Relaxed structures: CuGa2 with Zn on 1 of 7 Cu sites and Al on 3 of 14 Ga sites

The cell and atoms relaxed within their starting symmetry. The learned potential PET-MAD chose the sites of any additives.

The crystal (Al3Cu6Ga11Zn), relaxed in r2SCAN:
21
Lattice="6.3196 -0.0068 0.0113 1.2564 6.9132 -0.0386 2.5388 2.0738 7.4013" pbc="T T T"
Cu 1.31 6.872 0.008
Al 4.456 1.635 0.322
Ga 6.91 4.466 0.628
Cu 5.058 6.193 1.056
Ga 1.943 1.059 1.407
Ga 4.453 3.742 1.725
Zn 2.531 5.525 2.09
Ga 6.926 7.293 2.47
Ga 1.846 3.086 2.804
Cu 6.318 4.85 3.131
Ga 4.46 6.591 3.562
Al 5.648 2.493 3.897
Cu 3.741 4.183 4.166
Ga 8.17 5.908 4.641
Ga 3.166 1.785 4.944
Cu 7.573 3.477 5.25
Ga 5.657 5.117 5.619
Al 8.258 8.041 5.989
Cu 5.072 2.734 6.365
Ga 3.16 4.442 6.672
Ga 5.749 7.224 6.954
